Hexagonal YScCO from first principles

This crystal was derived from YAlCO (P63mc; itself a constructed crystal) by replacing Al by Sc.

We optimised the atoms and lattice with plane-wave r2SCAN in our DFT code, keeping the symmetry. We then ran RPA@r2SCAN (VASP) on the result. For comparison we relaxed it with the hybrid HSE06 (our DFT code) and PBEsol (our DFT code).

Computing times, on virtual CPUs of a shared AMD EPYC server
Method | k-points | One run
r2SCAN (our DFT code) | 9×9×3 | 26 s on 1 CPU
PBEsol (our DFT code) | 9×9×3 | 17 s on 1 CPU
MS-B86bl (VASP) | 9×9×3 | not given
HSE06 (our DFT code) | 5×5×2 | 50 s on 1 CPU
RPA@r2SCAN (VASP) | n/a | not given
One run is the wall time to compute the 8-atom cell from scratch, at fixed geometry with those k-points, plus any analysis of its bands, orbitals and charges, which differs between methods. Semilocal runs correct the energies, forces and stresses of HSE06 (our DFT code) for a coarse k-mesh, and a single run's time leaves them out. The RPA's time for a cell covers about twenty starts of its program, on the primitive cell and several k-meshes, which count as one run.

The formation energy's elemental references include diamond-cubic C. The RPA's numerical error is about 5 meV per atom in a crystal with a clear gap and 15 in one without, or at times three times that, so it doesn't resolve smaller differences. The HSE06 k-mesh is coarse, which can put its gap about 0.05 eV off.

The crystal is hexagonal, P63mc (No. 186), with a = 3.544 Å, c = 11.328 Å. Its sites are C 2b (2/3, 1/3, 0.1379); O 2a (0, 0, 0.4035); Sc 2a (0, 0, 0.2223); Y 2b (2/3, 1/3, 0.4960). Y has 3 C at 2.60 and 3 O at 2.30 Å; Sc has 3 C at 2.26 and 1 O at 2.05 Å.

Property | Method and value
Band gap (eV) | r2SCAN gives 1.61, HSE06 gives 2.16, PBEsol gives 1.24
Formation energy (eV/atom) | r2SCAN gives −2.059, HSE06 gives −1.959, PBEsol gives −1.855, RPA@r2SCAN gives −2.025
Volume per atom (Å³) | r2SCAN gives 15.40, HSE06 gives 15.30, PBEsol gives 15.05
Mean static permittivity | r2SCAN gives 21.0
Bulk modulus (GPa) | HSE06 gives 143, PBEsol gives 142
Harmonic-mean electron mass (m_e) | r2SCAN gives 0.822, HSE06 gives 0.761, PBEsol gives 0.782
Harmonic-mean hole mass (m_e) | r2SCAN gives 1.18, HSE06 gives 1.10, PBEsol gives 1.06

In r2SCAN the gap is direct; the valence edge is mainly C p; the conduction edge is mainly Y d and Sc d.

At 0 K, r2SCAN finds no imaginary vibration at the zone centre.